Relaxed structures from a DFT study of interstitial H near the interface of amorphous ZrO2 on amorphous SiO2

They can include metastable forms and reference structures, such as a clean host or a free molecule. Learned potentials proposed many of the starting structures, and made any amorphous part.

A periodic cell (HO150Si35Zr40, charge -1), relaxed in r2SCAN:
226
Lattice="11 0 0 0 11 0 0 0 24.5741" pbc="T T T"
O 7.004 3.679 0.067
Zr 8.03 7.341 0.108
Si 7.962 2.36 0.182
Zr 3.249 10.797 0.234
O 1.191 3.259 0.54
O 0.671 8.726 0.467
O 6.998 1.253 0.935
Zr 4.288 7.614 0.899
O 9.284 2.782 1.052
O 1.549 0.32 1.227
Zr 10.58 4.656 1.172
O 6.218 7.987 1.209
Zr 10.745 10.376 1.302
O 9.003 8.709 1.404
O 8.68 5.819 1.45
Zr 7.23 10.076 1.505
O 3.927 0.887 1.884
O 8.997 0.141 2.027
O 3.314 9.259 1.966
Zr 2.189 2.15 2.119
O 0.576 5.952 2.308
O 4.157 3.373 2.486
O 3.43 6.704 2.485
Zr 5.647 1.964 2.706
O 0.185 1.54 2.98
O 7.362 3.03 3.004
O 0.208 9.178 2.974
O 5.801 10.775 2.962
Zr 9.238 1.925 3.155
O 9.797 4.154 3.227
Zr 7.844 5.035 3.222
Zr 1.696 7.735 3.284
O 7.5 9.107 3.32
O 1.59 3.591 3.412
Zr 9.344 8.311 3.461
Zr 3.718 10.476 3.585
Zr 3.947 5.05 3.696
O 5.925 5.487 3.694
O 2.552 1.056 3.996
O 8.376 6.664 4.315
O 8.172 0.613 4.414
Zr 0.336 5.086 4.367
O 10.961 7.224 4.515
O 5.332 1.679 4.641
O 2.189 6.029 4.629
O 2.755 8.807 4.595
Zr 6.702 10.088 4.912
Zr 1.108 2.049 5.07
O 9.976 2.384 5.229
O 3.829 3.842 5.333
O 4.694 10.212 5.339
O 9.18 9.132 5.367
O 7.621 4.447 5.527
O 6.164 8.167 5.564
O 0.257 0.214 5.682
O 4.443 6.309 5.677
O 1.228 3.927 5.848
Zr 6.53 6.195 5.894
O 10.141 5.392 6.055
Zr 9.205 0.383 6.164
Zr 4.186 8.394 6.334
Zr 4.409 2.125 6.376
Zr 9.896 7.429 6.365
Zr 2.76 5.217 6.627
Zr 9.098 3.695 6.661
O 2.345 1.517 6.769
O 7.285 10.692 6.775
O 8.095 6.866 7.16
O 0.474 8.372 7.191
O 8.418 1.886 7.267
Zr 0.977 10.483 7.377
O 5.912 2.855 7.574
O 2.753 9.585 7.627
O 4.839 0.579 7.721
O 3.338 6.943 7.741
O 3.447 3.729 7.896
O 1.158 5.769 7.876
O 9.894 10.438 7.881
O 0.173 3.189 8.129
O 5.91 5.816 8.094
O 5.129 8.735 8.072
Zr 6.789 1.005 8.321
O 8.885 4.352 8.569
Zr 1.674 7.646 8.736
Zr 2.051 2.422 8.804
O 0.813 0.685 8.963
Zr 7.837 6.116 9.102
Zr 4.145 10.301 9.23
Zr 5.156 3.935 9.266
Zr 10.929 4.753 9.274
O 9.863 6.695 9.277
Zr 4.843 7.253 9.52
O 3.185 1.045 9.727
O 6.239 10.45 9.666
O 8.435 1.176 9.761
O 3.213 8.453 9.899
O 0.468 9.055 9.869
Zr 10.13 10.875 9.928
O 6.874 7.615 9.953
O 5.945 2.241 10.161
O 6.907 4.645 10.281
O 3.929 5.599 10.302
O 1.141 6.346 10.368
O 1.442 3.672 10.498
Zr 8.021 2.955 10.719
O 9.108 9.272 10.867
O 9.873 3.82 10.986
Zr 10.509 7.65 11.013
Zr 7.087 9.376 11.13
O 10.603 0.987 11.496
Zr 4.093 1.862 11.499
O 5.125 8.349 11.528
O 4.202 10.692 11.453
O 8.88 6.58 11.776
Zr 2.445 5.457 11.88
Zr 0.291 2.735 11.983
O 3.777 3.858 12.302
Si 4.267 9.416 12.42
O 7.267 10.903 12.358
O 2.196 1.65 12.537
O 7.875 2.453 12.585
O 0.734 7.087 12.636
O 5.422 1.716 13.032
O 7.309 8.158 13.125
O 2.818 9.087 13.061
Si 6.951 1.248 13.198
H 4.185 3.907 13.183
O 1.03 4.387 13.166
Si 8.418 6.944 13.26
O 3.425 6.32 13.421
O 5.241 9.69 13.719
Si 1.7 1.403 14.072
O 0.351 2.33 14.134
O 7.759 5.766 14.136
O 9.656 7.617 14.061
Si 0.225 7.169 14.182
Si 6.307 8.665 14.348
O 1.335 10.862 14.331
Si 2.091 9.446 14.467
O 9.582 4.018 14.645
O 7.404 0.973 14.746
Si 0.235 4.181 14.7
Si 4.339 6.231 14.732
O 4.926 4.694 14.834
O 5.543 7.329 14.813
O 1.004 8.365 14.914
O 0.376 5.826 15.013
O 2.811 1.893 15.122
Si 8.357 4.82 15.318
O 7.273 9.4 15.416
O 3.196 9.503 15.634
O 7.155 3.895 15.913
Si 7.779 10.899 15.868
Si 5.553 3.914 16.137
O 3.562 6.464 16.147
O 0.662 3.754 16.229
O 4.995 2.411 16.345
O 9.347 10.983 16.31
Si 3.482 1.905 16.593
O 8.861 5.754 16.552
O 0.489 1.27 17.181
Si 3.483 9.9 17.156
O 7.023 0.219 17.262
O 3.346 0.486 17.324
Si 1.014 2.807 17.464
O 4.996 4.697 17.458
O 5.014 9.609 17.489
Si 10.09 0.57 17.632
O 2.628 2.867 17.578
Si 4.286 6.154 17.568
O 5.533 7.126 17.857
Si 9.024 5.739 18.153
O 2.575 9.04 18.172
Si 6.26 10.232 18.265
O 9.249 1.718 18.429
O 10.359 6.513 18.632
O 8.935 4.237 18.702
O 3.201 6.459 18.729
O 10.297 10.411 18.748
O 7.128 8.952 18.753
O 0.342 3.245 18.881
O 7.828 6.463 18.912
Si 6.599 7.444 19.013
Si 9.778 3.006 19.265
Si 2.679 7.895 19.315
O 5.89 0.083 19.585
O 1.242 7.697 19.95
Si 10.724 7.204 20.05
Si 9.816 10.123 20.276
O 9.841 8.516 20.431
O 5.975 7.196 20.482
O 3.687 8.42 20.486
O 8.328 10.667 20.599
Si 6.897 0.381 20.811
O 7.09 1.97 20.947
O 9.545 2.836 20.864
O 10.529 6.121 21.25
O 10.807 10.898 21.309
Si 4.705 7.551 21.41
Si 8.214 2.772 21.793
O 3.883 6.248 21.897
O 7.652 4.243 22.138
O 6.183 10.843 22.151
O 5.309 8.411 22.656
Si 0.339 0.333 22.774
O 0.914 1.869 22.762
Si 10.656 6.559 22.818
O 1.02 7.497 22.778
O 2.509 4.109 22.946
O 5.109 4.194 22.921
Si 3.791 5.126 23.083
O 1.63 10.282 23.078
O 8.426 2.005 23.22
Si 6.615 4.593 23.346
O 9.389 7.427 23.268
Si 6.075 9.707 23.268
Si 1.914 2.782 23.684
O 6.743 6.13 23.734
Si 1.519 8.703 23.7
O 10.758 5.341 23.885
O 10.345 0.048 23.987
O 7.485 9.366 23.98
O 3.098 8.67 24.078
O 3.082 1.773 24.193
O 3.828 5.933 24.476
O 5.236 10.258 24.558

A periodic cell (HO150Si35Zr40, net moment 1 μB), relaxed in r2SCAN:
226
Lattice="11 0 0 0 11 0 0 0 24.5741" pbc="T T T"
O 7.005 3.677 0.082
Zr 8.04 7.351 0.119
Si 7.986 2.369 0.196
Zr 3.263 10.779 0.228
O 1.22 3.267 0.547
O 0.723 8.704 0.493
O 7.031 1.241 0.928
Zr 4.319 7.596 0.907
O 9.299 2.796 1.08
Zr 10.61 4.635 1.174
O 1.577 0.299 1.275
O 6.242 7.993 1.255
Zr 10.77 10.354 1.316
O 8.71 5.803 1.43
O 9.016 8.711 1.425
Zr 7.247 10.079 1.509
O 3.952 0.877 1.879
O 3.334 9.234 1.95
O 9.028 0.138 2.055
Zr 2.225 2.152 2.112
O 0.594 5.943 2.324
O 4.16 3.355 2.512
O 3.439 6.677 2.491
Zr 5.66 1.955 2.716
O 0.209 1.583 2.991
O 7.381 3.008 2.996
O 0.218 9.151 2.993
O 5.831 10.796 2.95
Zr 7.851 5.007 3.147
Zr 9.256 1.913 3.17
O 9.801 4.149 3.248
Zr 1.693 7.693 3.258
O 1.627 3.602 3.432
O 7.533 9.144 3.358
Zr 9.351 8.312 3.482
Zr 3.721 10.466 3.547
O 5.928 5.469 3.638
Zr 3.928 5.038 3.72
O 2.585 1.064 4.002
O 8.333 6.643 4.285
Zr 0.332 5.071 4.379
O 8.205 0.622 4.463
O 10.945 7.185 4.521
O 2.739 8.793 4.576
O 5.37 1.688 4.665
O 2.185 6.022 4.652
Zr 6.715 10.135 4.924
Zr 1.112 2.055 5.041
O 9.956 2.37 5.278
O 4.714 10.188 5.26
O 3.793 3.829 5.388
O 9.26 9.1 5.412
O 0.257 0.193 5.549
O 7.57 4.406 5.487
O 4.488 6.255 5.635
O 6.189 8.188 5.557
Zr 6.546 6.21 5.737
O 1.194 3.924 5.878
O 10.115 5.346 6.072
Zr 9.224 0.416 6.222
Zr 4.195 8.363 6.248
Zr 4.395 2.115 6.381
Zr 9.913 7.371 6.364
Zr 8.99 3.668 6.647
O 2.315 1.555 6.745
Zr 2.725 5.157 6.669
O 7.351 10.677 6.799
O 8.067 6.883 7.1
Zr 1.079 10.22 7.061
O 0.56 8.184 7.241
O 2.942 9.673 7.267
O 8.454 1.853 7.452
O 4.896 0.525 7.618
O 5.84 2.893 7.589
O 3.199 7.002 7.58
O 10.173 10.485 7.843
O 1.162 5.539 8.042
O 3.334 3.689 8.054
O 5.858 5.813 8.114
O 5.116 8.822 8.088
O 0.06 2.987 8.179
Zr 6.751 0.951 8.399
O 8.798 4.429 8.487
Zr 1.802 2.183 8.793
O 1.55 0.139 8.859
Zr 1.662 7.371 8.917
Zr 7.834 6.207 9.017
Zr 3.795 10.432 9.059
Zr 5.141 4.069 9.188
Zr 10.789 4.632 9.333
O 9.844 6.607 9.32
Zr 4.904 7.443 9.5
O 8.21 10.927 9.607
O 3.595 1.518 9.657
O 7.024 7.855 9.812
O 3.145 8.524 9.761
O 0.463 8.815 9.883
Zr 10.262 10.53 9.862
O 6.445 2.489 10.024
O 3.728 5.811 10.024
O 5.722 10.889 10.011
O 6.701 5.059 10.417
O 1.287 3.51 10.522
O 1.067 6.132 10.579
O 10.916 1.167 10.735
Zr 7.219 9.634 10.897
O 4.201 3.616 11.049
O 9.537 3.914 10.966
O 9.278 9.206 11.146
Zr 10.457 7.52 11.155
Zr 4.516 1.582 11.444
Zr 7.574 3.509 11.351
O 5.144 8.459 11.362
O 3.64 10.621 11.449
Zr 2.647 4.924 11.526
Zr 10.798 2.608 12.076
O 8.9 6.497 12.051
Si 4.138 9.343 12.295
O 7.447 10.849 12.45
O 2.934 1.935 12.621
O 6.276 2.19 12.641
O 8.76 2.159 12.644
O 0.51 7.469 12.799
H 7.123 4.781 13.12
O 7.266 8.225 13.089
Si 7.513 1.243 13.196
O 0.787 4.193 13.23
O 3.42 5.803 13.165
O 2.979 8.591 13.162
Si 8.359 7.072 13.434
O 5.171 9.844 13.498
O 0.47 1.573 13.627
Si 2.046 1.38 13.858
O 2.262 10.822 14.135
Si 6.136 8.733 14.18
O 7.623 5.854 14.286
Si 0.107 7.474 14.342
O 5.305 7.368 14.436
O 9.488 7.712 14.407
Si 4.291 6.08 14.496
Si 2.372 9.286 14.513
O 9.538 4.181 14.62
Si 0.166 4.509 14.713
O 7.501 1.016 14.789
O 5.077 4.67 14.77
O 0.964 8.664 15.012
O 2.625 2.183 15.129
O 0.426 6.067 15.056
Si 8.297 4.849 15.418
O 6.994 9.432 15.371
O 3.377 9.178 15.782
O 3.511 6.353 15.913
Si 7.6 10.859 15.912
O 7.155 3.849 15.983
O 0.574 3.73 16.066
Si 5.527 3.924 16.142
O 4.894 2.451 16.353
Si 3.357 1.976 16.538
O 9.124 10.831 16.478
O 8.858 5.739 16.627
O 3.22 0.464 17.039
O 0.281 1.289 17.09
O 6.683 0.263 17.175
Si 3.357 9.889 17.228
Si 0.865 2.805 17.352
O 4.946 4.77 17.409
Si 4.268 6.255 17.355
O 5.569 7.212 17.528
O 2.468 2.826 17.597
Si 9.958 0.545 17.679
O 4.742 9.657 17.978
Si 8.908 5.727 18.238
O 2.287 9.178 18.211
Si 6.135 10.324 18.355
O 9.107 1.697 18.47
O 3.232 6.673 18.52
O 0.161 3.32 18.722
O 10.264 6.445 18.706
O 7.085 9.043 18.655
O 8.721 4.233 18.794
Si 6.492 7.538 18.821
O 10.296 10.448 18.816
O 7.716 6.543 18.876
Si 9.656 3.016 19.25
Si 2.58 7.974 19.268
O 5.954 0.204 19.676
O 1.214 7.541 19.931
Si 10.682 7.156 20.091
O 5.759 7.282 20.234
Si 9.832 10.115 20.335
O 3.517 8.485 20.506
O 9.857 8.506 20.464
O 8.352 10.661 20.69
Si 6.961 0.448 20.9
O 9.597 2.868 20.87
O 7.16 2.035 21.008
O 10.489 6.091 21.303
Si 4.621 7.616 21.322
O 10.847 10.872 21.354
Si 8.292 2.831 21.836
O 3.889 6.282 21.876
O 7.731 4.3 22.196
O 6.226 10.939 22.239
O 5.345 8.465 22.519
Si 0.373 0.332 22.806
O 0.943 1.867 22.782
Si 10.672 6.556 22.849
O 1.03 7.497 22.778
O 2.548 4.109 22.943
O 5.146 4.224 22.884
Si 3.82 5.149 23.053
O 1.666 10.281 23.124
O 8.509 2.046 23.251
O 9.42 7.435 23.312
Si 6.085 9.712 23.252
Si 6.637 4.614 23.364
Si 1.948 2.792 23.688
Si 1.555 8.682 23.712
O 6.732 6.148 23.778
O 10.795 5.337 23.91
O 10.376 0.044 24.018
O 7.484 9.346 23.981
O 3.139 8.639 24.064
O 3.096 1.775 24.228
O 3.856 5.933 24.461
O 5.237 10.211 24.562

A periodic cell (HO150Si35Zr40, charge +1), relaxed in r2SCAN:
226
Lattice="11 0 0 0 11 0 0 0 24.5741" pbc="T T T"
O 7.061 3.67 0.132
Zr 8.052 7.362 0.087
Si 8.031 2.345 0.194
Zr 3.264 10.728 0.258
O 0.762 8.626 0.48
O 1.21 3.272 0.566
O 7.069 1.212 0.918
Zr 4.339 7.56 0.929
O 9.347 2.779 1.076
Zr 10.627 4.661 1.148
O 1.553 0.246 1.321
O 8.739 5.765 1.334
O 6.257 8.008 1.266
Zr 10.774 10.251 1.267
O 9.035 8.671 1.442
Zr 7.286 10.066 1.521
O 3.95 0.83 1.894
O 3.357 9.211 1.948
O 9.096 0.133 2.041
Zr 2.241 2.13 2.099
O 0.579 5.954 2.363
O 4.176 3.296 2.453
O 3.419 6.665 2.513
Zr 5.681 1.91 2.674
O 5.836 10.776 2.939
O 7.409 2.949 2.957
Zr 7.818 4.941 2.991
O 0.221 9.1 3.013
O 0.277 1.671 3.057
Zr 9.309 1.912 3.152
O 9.798 4.168 3.23
Zr 1.688 7.655 3.295
O 1.768 3.672 3.438
O 7.596 9.187 3.385
O 5.877 5.416 3.505
Zr 9.372 8.275 3.529
Zr 3.834 4.947 3.646
Zr 3.694 10.449 3.559
O 2.613 1.078 4.007
O 8.252 6.601 4.132
O 8.254 0.602 4.444
Zr 0.322 5.053 4.415
O 10.897 7.128 4.612
O 2.728 8.797 4.593
O 5.462 1.689 4.657
O 2.179 6.021 4.682
Zr 6.697 10.177 4.909
Zr 1.155 2.061 5.064
O 9.989 2.407 5.265
O 4.692 10.234 5.275
O 3.894 3.884 5.399
O 7.505 4.375 5.375
Zr 6.542 6.255 5.463
O 6.175 8.237 5.471
O 9.274 9.007 5.488
O 0.318 0.207 5.684
O 4.514 6.307 5.663
O 1.257 3.929 5.899
Zr 9.261 0.388 6.182
O 10.107 5.294 6.154
Zr 4.186 8.4 6.248
Zr 4.511 2.172 6.353
Zr 9.854 7.306 6.513
Zr 8.884 3.668 6.57
O 2.468 1.647 6.704
Zr 2.792 5.207 6.684
O 7.356 10.639 6.8
O 7.911 6.644 7.062
Zr 0.991 10.102 7.19
O 8.419 1.833 7.284
O 0.556 8.083 7.303
O 2.925 9.784 7.319
O 4.926 0.578 7.622
O 3.192 7.049 7.617
O 5.983 2.869 7.664
O 9.979 10.383 7.869
O 5.129 8.759 8.028
O 3.438 3.723 8.052
O 1.25 5.507 8.109
O 0.065 2.93 8.2
Zr 6.822 0.931 8.345
O 5.633 5.732 8.462
Zr 1.89 2.241 8.621
O 8.772 4.219 8.563
O 1.222 0.294 8.824
Zr 7.687 6.02 9.039
Zr 1.704 7.359 9.042
O 9.716 6.588 9.143
Zr 3.964 10.451 9.056
Zr 5.153 3.877 9.324
Zr 10.77 4.617 9.259
Zr 4.831 7.434 9.478
O 3.495 1.454 9.691
O 3.138 8.689 9.739
O 6.042 10.465 9.742
O 8.481 1.035 9.776
O 6.901 7.618 9.939
O 0.411 8.859 9.855
Zr 10.243 10.715 9.851
O 6.042 2.176 10.202
O 3.333 6.145 10.184
O 6.916 4.568 10.333
O 1.411 3.555 10.448
O 0.798 6.123 10.593
Zr 8.047 2.864 10.677
O 9.044 9.292 10.802
O 9.865 3.768 11.005
Zr 10.271 7.582 11.005
Zr 7.029 9.394 11.126
O 10.972 0.974 11.172
O 4.049 3.819 11.172
Zr 2.384 5.032 11.527
O 5.066 8.383 11.471
O 3.89 10.688 11.535
Zr 4.234 1.758 11.624
O 8.788 6.564 11.979
Zr 0.207 2.638 12.1
Si 4.16 9.358 12.411
O 7.301 10.855 12.411
O 2.397 2.037 12.555
O 8.076 2.349 12.574
O 0.332 7.659 12.669
H 4.532 5.284 12.812
O 5.565 1.726 13.076
Si 7.099 1.222 13.239
O 1.042 4.417 13.213
O 3.839 5.841 13.22
O 7.18 8.16 13.164
O 2.886 8.68 13.164
Si 8.291 6.971 13.44
O 5.161 9.738 13.671
Si 1.889 1.497 14.032
O 0.338 1.918 13.978
O 2.07 10.922 14.104
Si 0.008 7.576 14.237
O 7.652 5.764 14.307
O 9.399 7.698 14.378
Si 6.2 8.731 14.374
O 9.683 4.194 14.493
Si 2.228 9.387 14.491
Si 0.27 4.622 14.681
O 7.484 0.995 14.793
Si 4.477 6.08 14.77
O 5.435 7.375 14.823
O 5.169 4.629 14.932
O 0.474 6.203 14.934
O 0.809 8.781 14.94
O 2.836 2.203 15.117
Si 8.412 4.769 15.355
O 7.15 9.458 15.456
O 3.236 9.245 15.733
Si 7.777 10.909 15.936
O 7.287 3.796 16.046
O 3.492 6.255 16.038
O 0.743 3.916 16.053
Si 5.673 3.874 16.292
O 9.345 10.966 16.361
O 4.993 2.419 16.526
Si 3.425 1.995 16.61
O 9.12 5.557 16.569
O 3.094 0.503 17.1
O 0.39 1.464 17.081
Si 3.41 9.931 17.178
O 7.055 0.284 17.325
Si 0.95 2.981 17.358
O 5.087 4.786 17.523
Si 4.181 6.149 17.532
Si 10.068 0.686 17.634
O 2.557 2.949 17.595
O 4.941 9.878 17.57
O 5.247 7.329 17.809
Si 8.953 5.769 18.155
O 2.537 9.093 18.237
Si 6.223 10.376 18.348
O 9.205 1.843 18.406
O 7.614 6.563 18.422
O 3.03 6.426 18.632
O 0.212 3.497 18.711
O 10.219 6.608 18.677
O 6.983 9.027 18.823
O 10.361 10.573 18.777
O 8.76 4.37 18.925
Si 6.443 7.507 18.887
Si 9.717 3.129 19.26
Si 2.631 7.877 19.304
O 5.908 0.254 19.654
O 1.198 7.717 19.957
Si 10.67 7.272 20.072
Si 9.851 10.215 20.28
O 5.967 7.075 20.376
O 9.817 8.607 20.428
O 3.694 8.322 20.456
O 8.374 10.791 20.585
Si 6.951 0.5 20.859
O 9.629 2.877 20.871
O 7.146 2.086 21.014
O 10.483 6.165 21.251
O 10.876 10.905 21.334
Si 4.756 7.499 21.368
Si 8.317 2.841 21.831
O 3.96 6.219 21.947
O 7.774 4.308 22.238
O 6.274 10.921 22.2
O 5.411 8.439 22.534
O 1.069 7.474 22.745
Si 0.397 0.306 22.8
O 0.964 1.842 22.81
Si 10.695 6.557 22.813
O 2.58 4.068 22.972
O 5.185 4.154 22.955
Si 3.862 5.085 23.116
O 1.691 10.248 23.13
O 8.531 2.036 23.242
Si 6.113 9.723 23.241
O 9.451 7.437 23.306
Si 6.672 4.592 23.404
Si 1.948 2.773 23.722
Si 1.597 8.637 23.696
O 6.725 6.133 23.808
O 10.833 5.331 23.868
O 7.507 9.364 23.996
O 10.388 10.985 23.994
O 3.177 8.594 24.065
O 3.069 1.763 24.327
O 3.88 5.87 24.525
O 5.238 10.241 24.522

A periodic cell (HO150Si35Zr40, charge +1), relaxed in r2SCAN:
226
Lattice="11 0 0 0 11 0 0 0 24.5741" pbc="T T T"
O 7.051 3.715 0.091
Zr 8.053 7.383 0.104
Si 8.014 2.399 0.2
Zr 3.291 10.78 0.249
O 0.782 8.702 0.523
O 1.221 3.305 0.56
O 7.056 1.277 0.943
Zr 4.341 7.593 0.915
O 9.323 2.83 1.097
Zr 10.627 4.667 1.175
O 6.255 8.02 1.236
O 1.597 0.301 1.302
Zr 10.79 10.357 1.308
O 9.046 8.748 1.402
O 8.725 5.882 1.491
Zr 7.266 10.108 1.493
O 3.979 0.887 1.898
O 3.368 9.255 1.948
O 9.055 0.163 2.039
Zr 2.252 2.163 2.096
O 0.634 5.947 2.333
O 4.186 3.367 2.515
O 3.449 6.696 2.513
Zr 5.683 1.963 2.737
O 0.228 1.612 3.008
O 7.396 3.04 3.009
O 0.209 9.158 3.007
O 5.84 10.803 2.965
Zr 9.272 1.936 3.15
Zr 7.869 5.023 3.172
O 9.82 4.183 3.26
Zr 1.677 7.698 3.255
O 7.532 9.123 3.319
Zr 9.348 8.29 3.435
O 1.678 3.62 3.454
Zr 3.72 10.478 3.552
Zr 3.921 5.039 3.706
O 5.934 5.476 3.675
O 2.583 1.069 3.984
O 8.185 0.62 4.414
Zr 0.364 5.067 4.4
O 8.33 6.65 4.367
O 10.919 7.167 4.502
O 2.724 8.806 4.578
O 5.388 1.715 4.691
O 2.194 6.037 4.678
Zr 6.707 10.1 4.896
Zr 1.136 2.051 5.034
O 9.982 2.381 5.259
O 4.705 10.191 5.278
O 3.863 3.878 5.407
O 9.223 9.112 5.361
O 7.597 4.398 5.527
O 6.17 8.173 5.528
O 0.28 0.198 5.654
Zr 6.534 6.2 5.731
O 4.477 6.288 5.679
O 1.245 3.917 5.903
Zr 9.211 0.395 6.136
O 10.159 5.345 6.127
Zr 4.147 8.373 6.218
Zr 9.812 7.357 6.327
Zr 4.465 2.19 6.415
O 2.414 1.616 6.704
Zr 9.04 3.662 6.663
Zr 2.766 5.178 6.685
O 7.308 10.661 6.78
O 8.033 6.759 7.16
O 0.477 8.095 7.231
Zr 0.909 10.142 7.19
O 8.395 1.849 7.276
O 2.83 9.693 7.404
O 4.874 0.549 7.637
O 3.189 7.02 7.61
O 5.925 2.864 7.73
O 9.891 10.358 7.825
O 3.423 3.679 8.043
O 5.1 8.742 8.007
O 1.245 5.521 8.125
O 0.033 3.023 8.168
O 5.808 5.751 8.246
Zr 6.782 0.95 8.327
Zr 1.832 2.256 8.612
O 8.805 4.224 8.647
O 1.042 0.379 8.783
Zr 1.644 7.421 8.911
Zr 3.991 10.328 9.04
Zr 7.79 6.045 9.086
Zr 5.109 4.005 9.378
Zr 10.845 4.646 9.381
O 9.803 6.529 9.364
Zr 4.88 7.359 9.453
O 3.391 1.317 9.673
O 6.051 10.434 9.71
O 8.432 1.09 9.77
O 3.166 8.512 9.791
O 0.395 8.928 9.791
Zr 10.17 10.752 9.822
O 6.928 7.632 9.934
O 3.775 5.77 10.082
O 5.983 2.193 10.243
O 6.883 4.619 10.343
O 1.422 3.548 10.441
O 1.059 6.252 10.627
Zr 8.037 2.914 10.664
O 9.05 9.325 10.877
O 9.868 3.749 11.064
Zr 10.395 7.652 11.082
Zr 7.026 9.374 11.127
O 10.898 0.954 11.174
O 4.026 3.63 11.215
Zr 4.238 1.634 11.461
O 5.103 8.317 11.476
O 3.894 10.581 11.498
Zr 2.597 5.069 11.63
O 8.891 6.638 12.035
Zr 0.285 2.623 12.074
O 7.019 0.013 12.279
Si 4.169 9.276 12.41
O 2.441 1.893 12.512
O 7.991 2.431 12.594
O 0.381 7.756 12.761
O 1.032 4.355 13.199
O 3.524 5.867 13.212
O 7.254 8.241 13.178
O 2.909 8.644 13.202
Si 7.108 1.264 13.257
O 5.519 1.873 13.293
Si 8.361 7.045 13.483
O 5.165 9.718 13.655
H 5.361 2.709 13.769
O 0.37 1.847 13.933
Si 1.917 1.42 14.002
O 2.098 10.857 14.189
O 7.693 5.833 14.317
Si 0.058 7.579 14.324
Si 6.155 8.658 14.358
O 9.663 4.172 14.488
O 9.448 7.762 14.456
Si 4.351 6.005 14.582
O 5.391 7.269 14.62
Si 2.313 9.326 14.565
O 7.544 0.88 14.745
Si 0.261 4.575 14.653
O 5.086 4.546 14.811
O 0.452 6.15 14.933
O 2.854 2.191 15.059
O 0.924 8.7 15.086
Si 8.409 4.784 15.337
O 7.049 9.373 15.505
O 3.371 9.22 15.782
O 7.247 3.796 15.943
O 0.714 3.847 16.02
O 3.514 6.248 15.964
Si 7.69 10.824 15.956
Si 5.639 3.904 16.22
O 4.978 2.442 16.479
O 9.226 10.868 16.471
Si 3.418 1.993 16.564
O 9.082 5.535 16.592
O 3.121 0.493 17.038
O 0.326 1.405 17.058
O 6.822 0.299 17.223
Si 3.366 9.923 17.237
Si 0.912 2.92 17.324
Si 4.25 6.22 17.419
O 5.11 4.823 17.45
O 2.52 2.9 17.56
O 5.393 7.345 17.626
Si 10.028 0.631 17.67
O 4.781 9.825 17.931
Si 8.955 5.731 18.183
O 2.361 9.115 18.206
O 9.167 1.784 18.45
Si 6.18 10.396 18.386
O 7.672 6.576 18.534
O 3.152 6.533 18.562
O 0.187 3.442 18.681
O 10.251 6.526 18.703
O 7.054 9.075 18.729
Si 6.478 7.561 18.813
O 10.381 10.546 18.816
O 8.736 4.317 18.919
Si 9.706 3.089 19.265
Si 2.611 7.911 19.272
O 5.989 0.294 19.691
O 1.23 7.593 19.972
Si 10.689 7.215 20.09
O 5.896 7.19 20.279
Si 9.885 10.183 20.32
O 3.633 8.418 20.437
O 9.871 8.573 20.441
O 8.41 10.748 20.66
Si 7.014 0.518 20.903
O 9.678 2.882 20.884
O 7.216 2.102 21.023
O 10.484 6.147 21.3
Si 4.717 7.586 21.314
O 10.908 10.897 21.36
Si 8.367 2.871 21.847
O 3.95 6.288 21.905
O 7.811 4.34 22.216
O 6.294 10.985 22.239
O 5.396 8.503 22.488
Si 0.42 0.345 22.815
O 0.991 1.879 22.802
Si 10.681 6.594 22.846
O 1.057 7.509 22.794
O 5.2 4.222 22.884
O 2.591 4.12 22.96
Si 3.874 5.146 23.07
Si 6.118 9.751 23.234
O 1.71 10.29 23.15
O 8.56 2.076 23.265
O 9.445 7.492 23.315
Si 6.686 4.634 23.359
Si 1.971 2.819 23.712
Si 1.597 8.684 23.727
O 6.76 6.173 23.767
O 10.78 5.372 23.915
O 10.413 0.049 24.017
O 7.508 9.378 23.985
O 3.183 8.635 24.067
O 3.101 1.816 24.316
O 3.907 5.916 24.488
O 5.264 10.261 24.538
